Relaxed crystal structures

MgZn2Se3 (I-4m2), relaxed in r2SCAN:
{"group": "I-4m2", "cell": {"a": 4.064, "c": 17.35}, "sites": [["Mg", "2a", 0, 0, 0], ["Zn", "4e", 0, 0, 0.3303], ["Se", "4f", 0, 0.5, 0.0892], ["Se", "2d", 0, 0.5, 0.75]]}

MgCd2ZnS4 (I-4), relaxed in r2SCAN:
{"group": "I-4", "cell": {"a": 5.711, "c": 11.334}, "sites": [["Cd", "2a", 0, 0, 0], ["Mg", "2b", 0, 0, 0.5], ["Cd", "2c", 0, 0.5, 0.25], ["Zn", "2d", 0, 0.5, 0.75], ["S", "8g", 0.2726, 0.2421, 0.1283]]}

Cd3ZnS4 (P-4m2), relaxed in r2SCAN:
{"group": "P-4m2", "cell": {"a": 4.047, "c": 11.631}, "sites": [["Zn", "1a", 0, 0, 0], ["Cd", "2f", 0.5, 0.5, 0.2377], ["Cd", "1d", 0, 0, 0.5], ["S", "2g", 0, 0.5, 0.1063], ["S", "2g", 0, 0.5, 0.6311]]}

MgZn3Se4 (P-4m2), relaxed in r2SCAN:
{"group": "P-4m2", "cell": {"a": 4.049, "c": 11.511}, "sites": [["Mg", "1a", 0, 0, 0], ["Zn", "2f", 0.5, 0.5, 0.257], ["Zn", "1d", 0, 0, 0.5], ["Se", "2g", 0, 0.5, 0.1351], ["Se", "2g", 0, 0.5, 0.6214]]}
